Relaxed structures from a DFT study of GaBr3 adsorbed on bare Cu(111)

They can include metastable forms and reference structures, such as a clean host or a free molecule. Learned potentials proposed many of the starting structures, and made any amorphous part.

A slab (3 Br, 64 Cu and 1 Ga atoms), relaxed in r2SCAN+rVV10 with the first 32 atoms held:
68
Lattice="10.07 0 0 -5.035 8.7209 0 0 0 27" pbc="T T F"
Cu 0 1.454 5
Cu 2.518 1.454 5
Cu 5.035 1.454 5
Cu 7.553 1.454 5
Cu -1.259 3.634 5
Cu 1.259 3.634 5
Cu 3.776 3.634 5
Cu 6.294 3.634 5
Cu -2.518 5.814 5
Cu 0 5.814 5
Cu 2.518 5.814 5
Cu 5.035 5.814 5
Cu -3.776 7.994 5
Cu -1.259 7.994 5
Cu 1.259 7.994 5
Cu 3.776 7.994 5
Cu 1.259 0.727 7.056
Cu 3.776 0.727 7.056
Cu 6.294 0.727 7.056
Cu 8.811 0.727 7.056
Cu 0 2.907 7.056
Cu 2.518 2.907 7.056
Cu 5.035 2.907 7.056
Cu 7.553 2.907 7.056
Cu -1.259 5.087 7.056
Cu 1.259 5.087 7.056
Cu 3.776 5.087 7.056
Cu 6.294 5.087 7.056
Cu -2.518 7.267 7.056
Cu 0 7.267 7.056
Cu 2.518 7.267 7.056
Cu 5.035 7.267 7.056
Cu -1.292 6.56 9.034
Cu 2.466 0.015 9.104
Cu 5.019 0.018 9.105
Cu 7.506 0.016 9.123
Cu 10.047 0.013 9.127
Cu 1.22 2.198 9.094
Cu 3.744 2.196 9.095
Cu 6.263 2.198 9.091
Cu 8.775 2.212 9.123
Cu -0.048 4.365 9.104
Cu 2.482 4.381 9.096
Cu 5.005 4.38 9.095
Cu 7.529 4.365 9.105
Cu 1.231 6.58 9.104
Cu 3.742 6.565 9.094
Cu 6.254 6.577 9.104
Cu -2.558 5.836 11.048
Cu -0.045 5.84 11.044
Cu -1.298 8.019 11.047
Cu -0.041 1.482 11.127
Cu 2.477 1.489 11.112
Cu 4.992 1.493 11.117
Cu 7.504 1.481 11.124
Cu 1.228 3.654 11.118
Cu 3.734 3.658 11.134
Cu 6.238 3.652 11.117
Cu 2.484 5.831 11.118
Cu 4.984 5.831 11.112
Cu 3.731 8.016 11.127
Cu -1.303 3.647 11.264
Cu -3.828 8.024 11.267
Cu 1.225 8.026 11.263
Ga -1.311 6.572 13.062
Br -1.332 4.256 13.848
Br -3.322 7.732 13.849
Br 0.684 7.744 13.852

A slab (3 Br, 64 Cu and 1 Ga atoms), relaxed in r2SCAN+rVV10 with the first 32 atoms held:
68
Lattice="10.07 0 0 -5.035 8.7209 0 0 0 27" pbc="T T F"
Cu 0 1.454 5
Cu 2.518 1.454 5
Cu 5.035 1.454 5
Cu 7.553 1.454 5
Cu -1.259 3.634 5
Cu 1.259 3.634 5
Cu 3.776 3.634 5
Cu 6.294 3.634 5
Cu -2.518 5.814 5
Cu 0 5.814 5
Cu 2.518 5.814 5
Cu 5.035 5.814 5
Cu -3.776 7.994 5
Cu -1.259 7.994 5
Cu 1.259 7.994 5
Cu 3.776 7.994 5
Cu 1.259 0.727 7.056
Cu 3.776 0.727 7.056
Cu 6.294 0.727 7.056
Cu 8.811 0.727 7.056
Cu 0 2.907 7.056
Cu 2.518 2.907 7.056
Cu 5.035 2.907 7.056
Cu 7.553 2.907 7.056
Cu -1.259 5.087 7.056
Cu 1.259 5.087 7.056
Cu 3.776 5.087 7.056
Cu 6.294 5.087 7.056
Cu -2.518 7.267 7.056
Cu 0 7.267 7.056
Cu 2.518 7.267 7.056
Cu 5.035 7.267 7.056
Cu -1.291 6.558 9.048
Cu 2.489 0.017 9.079
Cu 5.018 0.008 9.103
Cu 7.522 0.016 9.122
Cu 10.031 0.008 9.11
Cu 1.227 2.211 9.107
Cu 3.746 2.21 9.105
Cu 6.28 2.188 9.11
Cu 8.769 2.187 9.114
Cu -0.021 4.375 9.11
Cu 2.486 4.381 9.114
Cu 4.993 4.369 9.102
Cu 7.527 4.384 9.086
Cu 1.234 6.563 9.133
Cu 3.734 6.563 9.127
Cu 6.271 6.557 9.093
Cu -0.024 1.481 11.105
Cu 2.474 1.456 11.111
Cu 4.989 1.486 11.11
Cu -1.309 3.662 11.126
Cu 6.262 3.654 11.119
Cu -2.581 5.811 11.124
Cu -0.071 5.833 11.114
Cu 5.025 5.837 11.11
Cu -3.794 8.009 11.148
Cu -1.308 8.05 11.101
Cu 7.517 1.506 11.187
Cu 1.195 3.638 11.179
Cu 3.77 3.637 11.17
Cu 2.48 5.842 11.163
Cu 1.181 8.009 11.196
Cu 3.779 8.014 11.168
Ga -1.422 6.66 13.013
Br 7.554 0 13.191
Br 2.52 4.389 13.185
Br -1.153 6.593 15.261

A slab (3 Br, 64 Cu and 1 Ga atoms), relaxed in rev-vdW-DF2 with the first 32 atoms held:
68
Lattice="10.204 0 0 -5.102 8.8369 0 0 0 27.3591" pbc="T T F"
Cu 0 1.473 5.066
Cu 2.551 1.473 5.066
Cu 5.102 1.473 5.066
Cu 7.653 1.473 5.066
Cu -1.276 3.682 5.066
Cu 1.276 3.682 5.066
Cu 3.826 3.682 5.066
Cu 6.378 3.682 5.066
Cu -2.551 5.891 5.066
Cu 0 5.891 5.066
Cu 2.551 5.891 5.066
Cu 5.102 5.891 5.066
Cu -3.826 8.1 5.066
Cu -1.276 8.1 5.066
Cu 1.276 8.1 5.066
Cu 3.826 8.1 5.066
Cu 1.276 0.737 7.15
Cu 3.826 0.737 7.15
Cu 6.378 0.737 7.15
Cu 8.928 0.737 7.15
Cu 0 2.946 7.15
Cu 2.551 2.946 7.15
Cu 5.102 2.946 7.15
Cu 7.653 2.946 7.15
Cu -1.276 5.155 7.15
Cu 1.276 5.155 7.15
Cu 3.826 5.155 7.15
Cu 6.378 5.155 7.15
Cu -2.551 7.364 7.15
Cu 0 7.364 7.15
Cu 2.552 7.364 7.15
Cu 5.102 7.364 7.15
Cu 2.514 0.036 9.223
Cu 5.071 0.018 9.153
Cu 7.628 0.039 9.223
Cu 10.172 0.024 9.212
Cu 1.255 2.221 9.246
Cu 3.776 2.223 9.223
Cu 6.365 2.226 9.224
Cu 8.884 2.223 9.243
Cu -0.035 4.45 9.243
Cu 2.515 4.434 9.212
Cu 5.072 4.433 9.213
Cu 7.624 4.435 9.21
Cu -1.296 6.63 9.224
Cu 1.229 6.63 9.223
Cu 3.793 6.647 9.214
Cu 6.35 6.646 9.213
Cu 5.066 1.498 11.192
Cu -1.315 8.119 11.191
Cu 1.236 8.123 11.187
Cu -0.042 1.492 11.274
Cu -1.321 3.708 11.272
Cu 1.238 3.709 11.274
Cu 3.791 3.715 11.26
Cu 6.337 3.719 11.265
Cu -2.603 5.907 11.265
Cu 2.524 5.91 11.265
Cu 5.064 5.913 11.284
Cu -3.873 8.115 11.26
Cu 3.797 8.115 11.265
Cu 2.502 1.501 11.42
Cu 7.623 1.502 11.416
Cu -0.04 5.902 11.416
Ga 5.058 0.024 13.228
Br 3.003 1.213 13.999
Br 7.097 1.23 14.003
Br -0.066 6.495 14.006

A slab (3 Br, 64 Cu and 1 Ga atoms), relaxed in vdW-DF2 with the first 32 atoms held:
68
Lattice="10.6168 0 0 -5.3084 9.1944 0 0 0 28.4661" pbc="T T F"
Cu 0 1.533 5.271
Cu 2.655 1.533 5.271
Cu 5.308 1.533 5.271
Cu 7.963 1.533 5.271
Cu -1.327 3.831 5.271
Cu 1.327 3.831 5.271
Cu 3.981 3.831 5.271
Cu 6.636 3.831 5.271
Cu -2.655 6.13 5.271
Cu 0 6.13 5.271
Cu 2.655 6.13 5.271
Cu 5.308 6.13 5.271
Cu -3.981 8.428 5.271
Cu -1.327 8.428 5.271
Cu 1.327 8.428 5.271
Cu 3.981 8.428 5.271
Cu 1.327 0.766 7.439
Cu 3.981 0.766 7.439
Cu 6.636 0.766 7.439
Cu 9.289 0.766 7.439
Cu 0 3.065 7.439
Cu 2.655 3.065 7.439
Cu 5.308 3.065 7.439
Cu 7.963 3.065 7.439
Cu -1.327 5.363 7.439
Cu 1.327 5.363 7.439
Cu 3.981 5.363 7.439
Cu 6.636 5.363 7.439
Cu -2.655 7.662 7.439
Cu 0 7.662 7.439
Cu 2.655 7.662 7.439
Cu 5.308 7.662 7.439
Cu 5.291 0.01 9.516
Cu 2.632 0.031 9.599
Cu 7.95 0.036 9.599
Cu 10.599 0.017 9.578
Cu 1.322 2.302 9.617
Cu 3.943 2.302 9.6
Cu 6.637 2.306 9.599
Cu 9.255 2.305 9.616
Cu -0.022 4.624 9.615
Cu 2.63 4.604 9.579
Cu 5.292 4.606 9.579
Cu 7.949 4.605 9.577
Cu -1.333 6.891 9.599
Cu 1.289 6.889 9.599
Cu 3.961 6.907 9.58
Cu 6.62 6.906 9.579
Cu 5.293 1.546 11.639
Cu -1.347 8.434 11.64
Cu 1.307 8.44 11.634
Cu -0.021 1.538 11.73
Cu -1.353 3.846 11.731
Cu 1.312 3.846 11.73
Cu 3.969 3.856 11.714
Cu 6.614 3.861 11.718
Cu -2.692 6.133 11.718
Cu 2.653 6.136 11.717
Cu 5.29 6.14 11.745
Cu -4.009 8.426 11.713
Cu 3.976 8.426 11.717
Cu 2.604 1.561 11.902
Cu 7.974 1.562 11.898
Cu -0.02 6.105 11.898
Ga 5.297 0.006 13.788
Br 3.149 1.248 14.586
Br 7.422 1.259 14.6
Br -0.032 6.737 14.603

The free adsorbate (3 Br and 1 Ga atoms), relaxed in rev-vdW-DF2:
4
pbc="F F F"
Ga -0.001 0.003 0.001
Br -2.159 -0.702 -0.039
Br 1.176 -0.056 1.942
Br 0.984 0.755 -1.904

The free adsorbate (3 Br and 1 Ga atoms), relaxed in vdW-DF2:
4
pbc="F F F"
Ga -0.003 0.004 0.008
Br -2.209 -0.717 -0.051
Br 1.211 -0.055 1.986
Br 1 0.768 -1.942

A slab (3 Br, 64 Cu and 1 Ga atoms), relaxed in rev-vdW-DF2 with the first 32 atoms held:
68
Lattice="10.204 0 0 -5.102 8.8369 0 0 0 27.3591" pbc="T T F"
Cu 0 1.473 5.066
Cu 2.551 1.473 5.066
Cu 5.102 1.473 5.066
Cu 7.653 1.473 5.066
Cu -1.276 3.682 5.066
Cu 1.276 3.682 5.066
Cu 3.826 3.682 5.066
Cu 6.378 3.682 5.066
Cu -2.551 5.891 5.066
Cu 0 5.891 5.066
Cu 2.551 5.891 5.066
Cu 5.102 5.891 5.066
Cu -3.826 8.1 5.066
Cu -1.276 8.1 5.066
Cu 1.276 8.1 5.066
Cu 3.826 8.1 5.066
Cu 1.276 0.737 7.15
Cu 3.826 0.737 7.15
Cu 6.378 0.737 7.15
Cu 8.928 0.737 7.15
Cu 0 2.946 7.15
Cu 2.551 2.946 7.15
Cu 5.102 2.946 7.15
Cu 7.653 2.946 7.15
Cu -1.276 5.155 7.15
Cu 1.276 5.155 7.15
Cu 3.826 5.155 7.15
Cu 6.378 5.155 7.15
Cu -2.551 7.364 7.15
Cu 0 7.364 7.15
Cu 2.552 7.364 7.15
Cu 5.102 7.364 7.15
Cu 2.504 0.003 9.235
Cu 5.074 0.023 9.203
Cu 7.645 0.006 9.229
Cu 10.175 0.005 9.226
Cu 1.252 2.221 9.212
Cu 3.806 2.221 9.189
Cu 6.347 2.223 9.188
Cu 8.897 2.243 9.24
Cu -0.038 4.441 9.23
Cu 2.529 4.435 9.207
Cu 7.626 4.436 9.225
Cu 5.075 4.453 9.219
Cu -1.304 6.637 9.221
Cu 1.229 6.637 9.232
Cu 3.81 6.649 9.226
Cu 6.356 6.64 9.255
Cu 6.344 3.683 11.241
Cu 2.503 5.9 11.25
Cu -1.294 8.144 11.249
Cu -0.023 1.508 11.25
Cu 2.527 1.505 11.279
Cu 5.064 1.465 11.27
Cu 7.602 1.491 11.28
Cu -1.308 3.658 11.331
Cu 1.258 3.691 11.256
Cu 3.761 3.7 11.262
Cu -2.586 5.922 11.288
Cu 0.004 5.938 11.325
Cu 5.05 5.862 11.331
Cu 1.235 8.13 11.265
Cu 3.751 8.146 11.319
Cu -3.825 8.162 11.32
Ga 5.046 2.948 13.195
Br -1.303 5.188 13.343
Br 5.091 7.406 13.331
Br 5.114 3.107 15.485

A slab (3 Br, 64 Cu and 1 Ga atoms), relaxed in vdW-DF2 with the first 32 atoms held:
68
Lattice="10.6168 0 0 -5.3084 9.1944 0 0 0 28.4661" pbc="T T F"
Cu 0 1.533 5.271
Cu 2.655 1.533 5.271
Cu 5.308 1.533 5.271
Cu 7.963 1.533 5.271
Cu -1.327 3.831 5.271
Cu 1.327 3.831 5.271
Cu 3.981 3.831 5.271
Cu 6.636 3.831 5.271
Cu -2.655 6.13 5.271
Cu 0 6.13 5.271
Cu 2.655 6.13 5.271
Cu 5.308 6.13 5.271
Cu -3.981 8.428 5.271
Cu -1.327 8.428 5.271
Cu 1.327 8.428 5.271
Cu 3.981 8.428 5.271
Cu 1.327 0.766 7.439
Cu 3.981 0.766 7.439
Cu 6.636 0.766 7.439
Cu 9.289 0.766 7.439
Cu 0 3.065 7.439
Cu 2.655 3.065 7.439
Cu 5.308 3.065 7.439
Cu 7.963 3.065 7.439
Cu -1.327 5.363 7.439
Cu 1.327 5.363 7.439
Cu 3.981 5.363 7.439
Cu 6.636 5.363 7.439
Cu -2.655 7.662 7.439
Cu 0 7.662 7.439
Cu 2.655 7.662 7.439
Cu 5.308 7.662 7.439
Cu 5.289 0.028 9.568
Cu 1.309 2.306 9.568
Cu 3.974 2.309 9.562
Cu 6.608 2.307 9.554
Cu 9.265 2.338 9.606
Cu -0.037 4.62 9.609
Cu 2.643 4.606 9.572
Cu 5.289 4.634 9.594
Cu 7.943 4.612 9.601
Cu -1.349 6.901 9.594
Cu 1.278 6.898 9.601
Cu 3.974 6.917 9.598
Cu 6.623 6.906 9.636
Cu -2.704 9.186 9.602
Cu 2.66 9.19 9.594
Cu 5.286 9.188 9.602
Cu 5.279 1.51 11.747
Cu 7.928 1.538 11.721
Cu -0.005 1.569 11.69
Cu 2.636 1.558 11.719
Cu 1.327 3.827 11.697
Cu 3.914 3.843 11.735
Cu 6.618 3.821 11.688
Cu 2.609 6.125 11.691
Cu -2.682 6.161 11.736
Cu -1.331 8.476 11.693
Cu 1.295 8.455 11.719
Cu -1.349 3.772 11.796
Cu 5.261 6.074 11.777
Cu 0.033 6.188 11.793
Cu -3.944 8.504 11.791
Cu 3.892 8.479 11.782
Ga 5.305 3.067 13.755
Br -1.347 5.38 13.894
Br 5.298 7.683 13.874
Br 5.356 3.297 16.106
